Relaxed structures from a DFT study of these cases:
- aniline adsorbed on bare Ru(10-10)
- the reaction aniline → C6H6N* + H* (by C-H scission) on bare Ru(10-10)
- the reaction aniline → NHPh* + H* (by N-H scission) on bare Ru(10-10)

They can include metastable forms and reference structures, such as a clean host or a free molecule. Learned potentials proposed many of the starting structures, and made any amorphous part.

A slab (C6H7NRu64, net moment 0.3 μB), relaxed in r2SCAN+rVV10 with the first 32 atoms held:
78
Lattice="10.788 0 0 -5.394 8.5036 0 0 0 27.5" pbc="T T F"
Ru 0 1.063 6
Ru 2.697 1.063 6
Ru 5.394 1.063 6
Ru 8.091 1.063 6
Ru -2.697 5.315 6
Ru 0 5.315 6
Ru 2.697 5.315 6
Ru 5.394 5.315 6
Ru -1.348 3.189 6.779
Ru 1.348 3.189 6.779
Ru 4.045 3.189 6.779
Ru 6.743 3.189 6.779
Ru -4.045 7.441 6.779
Ru -1.348 7.441 6.779
Ru 1.348 7.441 6.779
Ru 4.045 7.441 6.779
Ru 1.348 1.063 8.336
Ru 4.045 1.063 8.336
Ru 6.743 1.063 8.336
Ru 9.44 1.063 8.336
Ru -1.348 5.315 8.336
Ru 1.348 5.315 8.336
Ru 4.045 5.315 8.336
Ru 6.743 5.315 8.336
Ru 0 3.189 9.114
Ru 2.697 3.189 9.114
Ru 5.394 3.189 9.114
Ru 8.091 3.189 9.114
Ru -2.697 7.441 9.114
Ru 0 7.441 9.114
Ru 2.697 7.441 9.114
Ru 5.394 7.441 9.114
Ru 0.001 1.075 10.704
Ru 2.692 1.075 10.698
Ru 5.399 1.056 10.698
Ru 8.089 1.057 10.7
Ru -2.69 5.314 10.704
Ru 0.001 5.312 10.707
Ru 2.693 5.31 10.706
Ru 5.386 5.318 10.703
Ru -1.345 3.187 11.449
Ru 4.052 3.187 11.443
Ru -1.353 7.446 11.45
Ru 1.345 3.208 11.503
Ru 6.744 3.184 11.466
Ru -4.044 7.439 11.453
Ru 1.347 7.414 11.489
Ru 4.036 7.444 11.466
Ru 1.347 1.044 12.996
Ru 6.753 1.049 13.006
Ru 4.036 1.062 12.995
Ru 9.448 1.073 13.011
Ru -1.381 5.316 12.966
Ru 4.093 5.312 12.968
Ru 6.742 5.317 13.005
Ru 1.334 5.34 13.145
Ru 2.752 3.181 13.743
Ru 5.438 3.17 13.674
Ru 8.065 3.181 13.684
Ru 2.743 7.447 13.729
Ru -2.731 7.455 13.666
Ru -0.053 7.512 13.729
Ru 5.406 7.453 13.681
Ru -0.032 3.161 13.794
C 2.08 5.479 15.336
C 0.67 5.398 15.456
C 2.874 4.269 15.584
H 2.55 6.44 15.645
C -0.008 4.141 15.712
N -0.04 6.622 15.693
C 2.22 3.02 15.848
C 0.77 2.945 15.855
H 3.889 4.427 15.935
H -0.999 6.452 15.984
H -1.003 4.197 16.144
H 0.306 2.08 16.315
H 2.775 2.224 16.331
H 0.43 7.226 16.362

A slab (C6H7NRu64), relaxed in r2SCAN+rVV10 with the first 32 atoms held:
78
Lattice="10.788 0 0 -5.394 8.5036 0 0 0 27.5" pbc="T T F"
Ru 0 1.063 6
Ru 2.697 1.063 6
Ru 5.394 1.063 6
Ru 8.091 1.063 6
Ru -2.697 5.315 6
Ru 0 5.315 6
Ru 2.697 5.315 6
Ru 5.394 5.315 6
Ru -1.348 3.189 6.779
Ru 1.348 3.189 6.779
Ru 4.045 3.189 6.779
Ru 6.743 3.189 6.779
Ru -4.045 7.441 6.779
Ru -1.348 7.441 6.779
Ru 1.348 7.441 6.779
Ru 4.045 7.441 6.779
Ru 1.348 1.063 8.336
Ru 4.045 1.063 8.336
Ru 6.743 1.063 8.336
Ru 9.44 1.063 8.336
Ru -1.348 5.315 8.336
Ru 1.348 5.315 8.336
Ru 4.045 5.315 8.336
Ru 6.743 5.315 8.336
Ru 0 3.189 9.114
Ru 2.697 3.189 9.114
Ru 5.394 3.189 9.114
Ru 8.091 3.189 9.114
Ru -2.697 7.441 9.114
Ru 0 7.441 9.114
Ru 2.697 7.441 9.114
Ru 5.394 7.441 9.114
Ru 0.01 1.073 10.709
Ru 2.687 1.073 10.709
Ru 5.385 1.072 10.699
Ru 8.1 1.072 10.699
Ru -2.693 5.308 10.698
Ru 0.006 5.305 10.699
Ru 2.692 5.305 10.699
Ru 5.391 5.308 10.698
Ru 1.349 7.445 11.445
Ru -1.34 3.192 11.476
Ru 1.348 3.192 11.495
Ru 4.037 3.192 11.475
Ru 6.742 3.186 11.476
Ru -4.045 7.443 11.461
Ru -1.352 7.441 11.453
Ru 4.049 7.441 11.453
Ru 1.349 1.048 13.007
Ru 4.057 1.065 12.998
Ru 6.743 1.056 13.009
Ru 9.428 1.065 12.998
Ru -1.349 5.306 13.002
Ru 1.349 5.336 12.968
Ru 4.046 5.307 13.002
Ru 6.742 5.318 13.009
Ru 5.432 3.188 13.691
Ru 8.054 3.189 13.691
Ru -2.674 7.421 13.674
Ru -0.009 7.445 13.662
Ru 2.706 7.445 13.662
Ru 5.372 7.421 13.674
Ru -0.027 3.208 13.818
Ru 2.724 3.209 13.817
H 1.345 0.629 15.641
C 1.346 1.717 15.641
C 0.099 2.39 15.803
C 2.595 2.388 15.802
C 0.101 3.819 15.942
C 2.596 3.817 15.942
H 3.475 1.806 16.049
H -0.781 1.81 16.052
C 1.349 4.505 16.083
H -0.793 4.331 16.28
H 3.491 4.327 16.28
H 0.501 6.336 16.263
H 2.2 6.335 16.262
N 1.35 5.807 16.426

A slab (C6H7NRu64, net moment 0.3 μB), relaxed in r2SCAN+rVV10 with the first 32 atoms held:
78
Lattice="10.788 0 0 -5.394 8.5036 0 0 0 27.5" pbc="T T F"
Ru 0 1.063 6
Ru 2.697 1.063 6
Ru 5.394 1.063 6
Ru 8.091 1.063 6
Ru -2.697 5.315 6
Ru 0 5.315 6
Ru 2.697 5.315 6
Ru 5.394 5.315 6
Ru -1.348 3.189 6.779
Ru 1.348 3.189 6.779
Ru 4.045 3.189 6.779
Ru 6.743 3.189 6.779
Ru -4.045 7.441 6.779
Ru -1.348 7.441 6.779
Ru 1.348 7.441 6.779
Ru 4.045 7.441 6.779
Ru 1.348 1.063 8.336
Ru 4.045 1.063 8.336
Ru 6.743 1.063 8.336
Ru 9.44 1.063 8.336
Ru -1.348 5.315 8.336
Ru 1.348 5.315 8.336
Ru 4.045 5.315 8.336
Ru 6.743 5.315 8.336
Ru 0 3.189 9.114
Ru 2.697 3.189 9.114
Ru 5.394 3.189 9.114
Ru 8.091 3.189 9.114
Ru -2.697 7.441 9.114
Ru 0 7.441 9.114
Ru 2.697 7.441 9.114
Ru 5.394 7.441 9.114
Ru 0.005 1.057 10.698
Ru 2.695 1.057 10.7
Ru 5.396 1.075 10.704
Ru 8.087 1.076 10.698
Ru -2.701 5.31 10.705
Ru -0.008 5.318 10.704
Ru 2.704 5.313 10.704
Ru 5.395 5.312 10.707
Ru -1.341 3.187 11.443
Ru 4.049 3.187 11.449
Ru 4.041 7.446 11.449
Ru 1.35 3.184 11.466
Ru 6.739 3.208 11.502
Ru -4.046 7.414 11.49
Ru -1.357 7.444 11.466
Ru 1.35 7.439 11.453
Ru 1.359 1.049 13.006
Ru 6.741 1.043 12.995
Ru 4.054 1.073 13.01
Ru 9.431 1.062 12.995
Ru -1.302 5.312 12.969
Ru 1.347 5.317 13.006
Ru 4.012 5.316 12.966
Ru 6.729 5.339 13.147
Ru 0.043 3.171 13.674
Ru 2.671 3.181 13.685
Ru 8.146 3.18 13.743
Ru -2.65 7.448 13.729
Ru 0.013 7.451 13.681
Ru 2.663 7.455 13.666
Ru 5.341 7.511 13.729
Ru 5.362 3.161 13.793
C -3.316 5.477 15.335
C 6.063 5.397 15.455
C -2.523 4.266 15.586
H -2.845 6.437 15.644
C 5.383 4.141 15.711
N 5.354 6.622 15.692
C 7.609 3.017 15.849
C 6.16 2.944 15.855
H -1.509 4.423 15.939
H 4.397 6.454 15.987
H 4.389 4.199 16.144
H 5.695 2.08 16.315
H 8.163 2.22 16.331
H 5.828 7.227 16.358

A slab (C6H7NRu64), relaxed in r2SCAN+rVV10 with the first 32 atoms held:
78
Lattice="10.788 0 0 -5.394 8.5036 0 0 0 27.5" pbc="T T F"
Ru 0 1.063 6
Ru 2.697 1.063 6
Ru 5.394 1.063 6
Ru 8.091 1.063 6
Ru -2.697 5.315 6
Ru 0 5.315 6
Ru 2.697 5.315 6
Ru 5.394 5.315 6
Ru -1.348 3.189 6.779
Ru 1.348 3.189 6.779
Ru 4.045 3.189 6.779
Ru 6.743 3.189 6.779
Ru -4.045 7.441 6.779
Ru -1.348 7.441 6.779
Ru 1.348 7.441 6.779
Ru 4.045 7.441 6.779
Ru 1.348 1.063 8.336
Ru 4.045 1.063 8.336
Ru 6.743 1.063 8.336
Ru 9.44 1.063 8.336
Ru -1.348 5.315 8.336
Ru 1.348 5.315 8.336
Ru 4.045 5.315 8.336
Ru 6.743 5.315 8.336
Ru 0 3.189 9.114
Ru 2.697 3.189 9.114
Ru 5.394 3.189 9.114
Ru 8.091 3.189 9.114
Ru -2.697 7.441 9.114
Ru 0 7.441 9.114
Ru 2.697 7.441 9.114
Ru 5.394 7.441 9.114
Ru -0.006 1.055 10.705
Ru 2.69 1.061 10.704
Ru 5.402 1.06 10.704
Ru 8.097 1.056 10.705
Ru -2.697 5.316 10.698
Ru 0 5.316 10.698
Ru 2.701 5.323 10.701
Ru 5.391 5.323 10.701
Ru 4.046 3.187 11.449
Ru -1.349 3.168 11.483
Ru 1.34 3.188 11.456
Ru 6.752 3.188 11.456
Ru -4.051 7.438 11.468
Ru -1.349 7.44 11.472
Ru 1.354 7.438 11.468
Ru 4.045 7.452 11.498
Ru 1.373 1.069 12.993
Ru 4.045 1.072 13.01
Ru 6.719 1.068 12.993
Ru -1.348 5.306 13.008
Ru 1.353 5.31 13.003
Ru 4.046 5.294 12.979
Ru 6.737 5.31 13.002
Ru 9.439 1.074 13.084
Ru 0.033 3.223 13.698
Ru 2.699 3.192 13.674
Ru 5.393 3.189 13.673
Ru 8.059 3.225 13.698
Ru -2.66 7.429 13.68
Ru -0.036 7.428 13.681
Ru 2.655 7.44 13.762
Ru 5.436 7.44 13.761
C 9.439 0.808 15.346
C 8.192 0.072 15.581
C 10.685 0.071 15.581
H 9.44 1.847 15.702
H 0.78 0.654 15.821
H 7.31 0.656 15.821
C 2.803 7.184 15.929
C 5.284 7.182 15.927
C 4.044 6.495 16.095
H 3.198 4.679 16.35
H 1.914 6.721 16.344
H 6.173 6.719 16.342
H 4.888 4.679 16.352
N 4.043 5.212 16.514

A slab (C6H7NRu64, net moment 0.6 μB), relaxed in r2SCAN+rVV10 with the first 32 atoms held:
78
Lattice="10.788 0 0 -5.394 8.5036 0 0 0 27.5" pbc="T T F"
Ru 0 1.063 6
Ru 2.697 1.063 6
Ru 5.394 1.063 6
Ru 8.091 1.063 6
Ru -2.697 5.315 6
Ru 0 5.315 6
Ru 2.697 5.315 6
Ru 5.394 5.315 6
Ru -1.348 3.189 6.779
Ru 1.348 3.189 6.779
Ru 4.045 3.189 6.779
Ru 6.743 3.189 6.779
Ru -4.045 7.441 6.779
Ru -1.348 7.441 6.779
Ru 1.348 7.441 6.779
Ru 4.045 7.441 6.779
Ru 1.348 1.063 8.336
Ru 4.045 1.063 8.336
Ru 6.743 1.063 8.336
Ru 9.44 1.063 8.336
Ru -1.348 5.315 8.336
Ru 1.348 5.315 8.336
Ru 4.045 5.315 8.336
Ru 6.743 5.315 8.336
Ru 0 3.189 9.114
Ru 2.697 3.189 9.114
Ru 5.394 3.189 9.114
Ru 8.091 3.189 9.114
Ru -2.697 7.441 9.114
Ru 0 7.441 9.114
Ru 2.697 7.441 9.114
Ru 5.394 7.441 9.114
Ru 0.001 1.059 10.696
Ru 2.697 1.078 10.704
Ru 5.392 1.06 10.695
Ru 8.091 1.066 10.696
Ru -2.696 5.315 10.703
Ru -0.005 5.31 10.7
Ru 2.694 5.312 10.698
Ru 5.4 5.321 10.694
Ru -1.342 3.18 11.478
Ru 1.339 3.204 11.477
Ru 4.057 3.211 11.467
Ru 6.739 3.183 11.471
Ru -4.044 7.436 11.456
Ru -1.351 7.435 11.464
Ru 1.347 7.428 11.471
Ru 4.045 7.435 11.466
Ru 1.341 1.044 13.001
Ru 9.455 1.04 12.995
Ru 4.047 1.066 12.997
Ru 6.728 1.057 12.995
Ru -1.37 5.307 13.003
Ru 1.326 5.329 13.036
Ru 4.053 5.34 13.022
Ru 6.773 5.31 12.989
Ru -0.035 3.162 13.729
Ru 5.435 3.177 13.722
Ru 8.088 3.177 13.686
Ru -2.687 7.459 13.687
Ru -0.053 7.455 13.706
Ru 2.68 7.528 13.731
Ru 2.71 3.146 13.789
Ru 5.424 7.449 13.772
C 1.447 5.446 15.246
C 3.939 5.473 15.201
C 2.685 6.243 15.392
C 1.489 4.007 15.543
C 3.944 4.04 15.55
H 0.551 5.935 15.645
N 5.108 6.281 15.568
H 5.934 5.701 15.711
C 2.723 3.37 15.899
H 0.562 3.538 15.914
H 4.882 3.604 15.935
H 2.692 6.953 16.237
H 2.739 2.431 16.439
H 4.937 6.847 16.399

A slab (C6H7NRu64), relaxed in r2SCAN+rVV10 with the first 32 atoms held:
78
Lattice="10.788 0 0 -5.394 8.5036 0 0 0 27.5" pbc="T T F"
Ru 0 1.063 6
Ru 2.697 1.063 6
Ru 5.394 1.063 6
Ru 8.091 1.063 6
Ru -2.697 5.315 6
Ru 0 5.315 6
Ru 2.697 5.315 6
Ru 5.394 5.315 6
Ru -1.348 3.189 6.779
Ru 1.348 3.189 6.779
Ru 4.045 3.189 6.779
Ru 6.743 3.189 6.779
Ru -4.045 7.441 6.779
Ru -1.348 7.441 6.779
Ru 1.348 7.441 6.779
Ru 4.045 7.441 6.779
Ru 1.348 1.063 8.336
Ru 4.045 1.063 8.336
Ru 6.743 1.063 8.336
Ru 9.44 1.063 8.336
Ru -1.348 5.315 8.336
Ru 1.348 5.315 8.336
Ru 4.045 5.315 8.336
Ru 6.743 5.315 8.336
Ru 0 3.189 9.114
Ru 2.697 3.189 9.114
Ru 5.394 3.189 9.114
Ru 8.091 3.189 9.114
Ru -2.697 7.441 9.114
Ru 0 7.441 9.114
Ru 2.697 7.441 9.114
Ru 5.394 7.441 9.114
Ru 0.007 1.063 10.709
Ru 2.688 1.069 10.697
Ru 5.393 1.068 10.7
Ru 8.078 1.065 10.702
Ru -2.696 5.315 10.701
Ru -0.001 5.316 10.699
Ru 2.698 5.307 10.701
Ru 5.393 5.316 10.701
Ru -1.351 3.194 11.477
Ru 1.346 3.189 11.466
Ru 4.05 3.176 11.474
Ru 6.738 3.197 11.472
Ru -4.046 7.428 11.459
Ru -1.355 7.447 11.464
Ru 1.356 7.434 11.467
Ru 4.041 7.439 11.463
Ru 4.063 1.036 13.003
Ru 1.328 1.055 12.978
Ru 6.811 1.07 12.978
Ru 9.444 1.063 13.016
Ru -1.344 5.338 13.01
Ru 1.359 5.309 13.01
Ru 4.045 5.297 12.991
Ru 6.738 5.32 13.012
Ru -0.029 3.205 13.685
Ru 8.111 3.212 13.691
Ru 2.72 7.43 13.694
Ru 5.367 7.429 13.68
Ru 0.016 7.456 13.71
Ru 2.665 3.196 13.777
Ru 5.389 3.17 13.767
Ru -2.711 7.433 13.771
C 4.529 0.562 15.147
C 5.026 1.926 15.492
H -0.084 8.307 15.483
C 3.165 0.118 15.552
C 4.013 2.923 15.742
C 2.61 2.544 15.843
C 2.246 1.162 15.931
H 5.956 1.99 16.056
H -2.284 7.736 16.201
H 4.299 3.837 16.25
H -4.692 8.414 16.278
H 1.951 3.239 16.358
N 1.068 0.831 16.492
H 0.356 1.547 16.544

A slab (C6H7NRu64, net moment 0.2 μB), relaxed in r2SCAN+rVV10 with the first 32 atoms held:
78
Lattice="10.788 0 0 -5.394 8.5036 0 0 0 27.5" pbc="T T F"
Ru 0 1.063 6
Ru 2.697 1.063 6
Ru 5.394 1.063 6
Ru 8.091 1.063 6
Ru -2.697 5.315 6
Ru 0 5.315 6
Ru 2.697 5.315 6
Ru 5.394 5.315 6
Ru -1.348 3.189 6.779
Ru 1.348 3.189 6.779
Ru 4.045 3.189 6.779
Ru 6.743 3.189 6.779
Ru -4.045 7.441 6.779
Ru -1.348 7.441 6.779
Ru 1.348 7.441 6.779
Ru 4.045 7.441 6.779
Ru 1.348 1.063 8.336
Ru 4.045 1.063 8.336
Ru 6.743 1.063 8.336
Ru 9.44 1.063 8.336
Ru -1.348 5.315 8.336
Ru 1.348 5.315 8.336
Ru 4.045 5.315 8.336
Ru 6.743 5.315 8.336
Ru 0 3.189 9.114
Ru 2.697 3.189 9.114
Ru 5.394 3.189 9.114
Ru 8.091 3.189 9.114
Ru -2.697 7.441 9.114
Ru 0 7.441 9.114
Ru 2.697 7.441 9.114
Ru 5.394 7.441 9.114
Ru -0.004 1.063 10.698
Ru 2.695 1.065 10.697
Ru 5.392 1.059 10.697
Ru 8.093 1.07 10.704
Ru -2.692 5.32 10.708
Ru 0.005 5.303 10.703
Ru 2.693 5.311 10.703
Ru 5.39 5.318 10.703
Ru 4.054 3.186 11.448
Ru 4.024 7.439 11.444
Ru -1.342 3.208 11.49
Ru 1.353 3.196 11.479
Ru 6.749 3.184 11.477
Ru -4.046 7.435 11.468
Ru -1.336 7.43 11.452
Ru 1.34 7.426 11.485
Ru 6.737 1.039 13.006
Ru 9.434 1.047 13.002
Ru 1.326 1.061 12.973
Ru 4.045 1.064 12.994
Ru 1.41 5.328 13.029
Ru 4.1 5.324 12.98
Ru 6.756 5.309 13.007
Ru -1.355 5.341 13.057
Ru 2.73 3.17 13.738
Ru 5.425 3.174 13.677
Ru 8.053 3.173 13.691
Ru 5.402 7.432 13.71
Ru -2.774 7.517 13.696
Ru -0.054 7.489 13.736
Ru 2.725 7.465 13.723
Ru -0.007 3.146 13.785
N -0.709 5.965 15.024
H -4.056 7.602 14.953
C 1.608 5.26 15.232
C 0.192 4.94 15.351
C 2.566 4.207 15.602
H 1.844 6.276 15.598
H -1.494 6.036 15.667
C 2.1 2.875 15.831
C 0.67 2.604 15.872
C -0.26 3.683 15.858
H 3.521 4.523 16.006
H 0.338 1.636 16.227
H -1.277 3.567 16.219
H 2.761 2.148 16.291
